Relaxed surfaces of Ti7MoN8 (Fm-3m)

Miller indices refer to the conventional cell with roughly a = 8.5 Å. A slab's termination, or an adsorbate's site, needn't be the most stable one. Unless it was free, the lattice is the bulk crystal's, which may come from another functional.

A (100) slab with H added as an adsorbate (HMo2N16Ti14), relaxed in RPBE with the first 16 atoms held:
33
Lattice="6.0562 0 0 0 6.0562 0 0 0 21.1619" pbc="T T F"
N 0 0 5.979
N 3.028 0 6.111
N 0 3.028 6.111
N 3.028 3.028 6.148
Ti 1.487 1.487 6.275
Ti 4.57 1.487 6.275
Ti 1.487 4.57 6.275
Ti 4.57 4.57 6.275
Mo 0 0 8.28
Ti 3.028 0 8.28
N 1.541 1.541 8.28
N 4.515 1.541 8.28
Ti 0 3.028 8.28
Ti 3.028 3.028 8.28
N 1.541 4.515 8.28
N 4.515 4.515 8.28
N 3.029 3.028 10.308
N 0.001 0 10.486
N 3.029 0 10.476
Ti 1.567 1.567 10.465
Ti 4.49 1.566 10.464
N 0.001 3.028 10.476
Ti 1.567 4.49 10.465
Ti 4.49 4.49 10.464
Ti 0.002 0 12.467
Ti 3.029 0 12.483
Ti 6.055 3.028 12.483
N 1.479 1.479 12.625
N 4.577 1.479 12.624
Mo 3.026 3.028 12.552
N 1.479 4.578 12.625
N 4.577 4.577 12.624
H 3.026 3.028 14.294

A (100) slab with H added as an adsorbate (HMo2N16Ti14), relaxed in RPBE with the first 16 atoms held:
33
Lattice="6.0562 0 0 0 6.0562 0 0 0 21.1619" pbc="T T F"
N 1.489 1.489 6.034
N 4.567 1.489 6.034
N 1.489 4.567 6.034
N 4.567 4.567 6.034
Ti 0 0 6.189
Ti 3.028 0 6.228
Ti 0 3.028 6.228
Mo 3.028 3.028 6.26
N 0 0 8.203
N 3.028 0 8.241
Ti 1.514 1.514 8.241
Ti 4.542 1.514 8.241
N 0 3.028 8.241
Ti 1.514 4.542 8.241
Ti 4.542 4.542 8.241
N 3.028 3.028 8.28
Ti 3.095 0.031 10.35
Ti 6.025 2.961 10.35
N 1.538 1.523 10.414
N 4.504 1.552 10.397
Ti 3.054 3.002 10.377
N 1.515 4.542 10.408
N 4.534 4.519 10.414
Mo 6.009 0.048 10.57
Ti 1.483 1.489 12.43
Ti 1.478 4.578 12.393
Ti 4.568 4.573 12.43
N 0.007 3.039 12.523
N 2.994 3.062 12.47
N 3.018 6.049 12.523
Ti 4.581 1.475 12.631
N 0.009 6.048 12.786
H 4.447 1.609 14.378
